Relaxed point defects in ZrTa2C (Cmmm)

Each is one defect in a periodic cell, named by the atoms that it adds and removes. Nearby atoms may have rearranged, and its site needn't be the most stable one. Unless it was free, the lattice is the bulk crystal's, which may come from another functional.

One interstitial Si atom (C16SiTa32Zr16), relaxed in r2SCAN with the lattice free:
65
Lattice="-0.0005 8.7321 -6.2343 0.0005 -8.7321 -6.2343 -9.7346 0.0005 6.2344" pbc="T T T"
Zr -0.008 -0.051 -9.36
C -2.381 0.029 -9.36
Ta -2.407 -1.502 -7.819
Ta -2.45 1.446 -7.784
Ta -0.032 2.853 -7.799
Ta -0.058 5.811 -7.791
Zr -2.453 -4.413 -6.237
C -0.021 -4.405 -6.242
C -7.33 -0.022 -6.239
Zr -4.874 -0.023 -6.232
C -2.426 -0.024 -6.229
Zr -0.013 -0.034 -6.241
Zr -2.453 4.319 -6.249
C -0.021 4.327 -6.243
Zr -0.013 8.698 -6.245
C -4.891 -4.421 -6.123
Ta -4.884 5.962 -4.987
Ta -4.87 2.757 -4.877
Ta -2.449 -7.286 -4.701
Ta -0.031 -5.879 -4.686
Ta -0.057 -2.921 -4.694
Ta -7.292 -1.515 -4.684
Ta -2.465 -1.518 -4.688
Ta -7.326 1.448 -4.689
Ta -2.428 1.441 -4.679
Ta -2.407 7.23 -4.667
Ta -4.886 -5.916 -4.633
Ta -4.888 -2.92 -4.602
Zr -7.322 -4.423 -3.125
C -4.89 -4.436 -3.125
Zr -2.447 -4.421 -3.125
C -0.067 -4.397 -3.125
C -7.311 -0.019 -3.125
Zr -4.876 0.004 -3.125
C -2.446 -0.037 -3.125
Zr -0.023 -0.022 -3.125
Zr -7.505 4.365 -3.125
Si -4.914 4.43 -3.125
Zr -2.295 4.447 -3.125
C -3.737 6.332 -3.125
Zr -4.858 8.56 -3.125
Ta -7.306 -7.285 -1.575
Ta -9.733 -5.88 -1.568
Ta -4.886 -5.916 -1.618
Ta -9.706 -2.917 -1.551
Ta -4.888 -2.92 -1.649
Ta -7.292 -1.515 -1.567
Ta -2.465 -1.518 -1.562
Ta -7.326 1.448 -1.562
Ta -2.428 1.441 -1.572
Ta -7.357 7.236 -1.545
Ta -4.87 2.757 -1.374
Ta -4.884 5.962 -1.264
C -4.891 -4.421 -0.127
Zr -7.318 -4.41 -0.003
C -7.33 -0.022 -0.012
Zr -4.874 -0.023 -0.019
C -2.426 -0.024 -0.022
Zr -7.319 4.322 -0.014
Ta -7.357 -1.496 1.529
Ta -9.706 5.815 1.535
Ta -7.307 1.447 1.559
Ta -9.733 2.852 1.551
C -7.311 -0.05 3.109
C -9.703 4.338 3.109
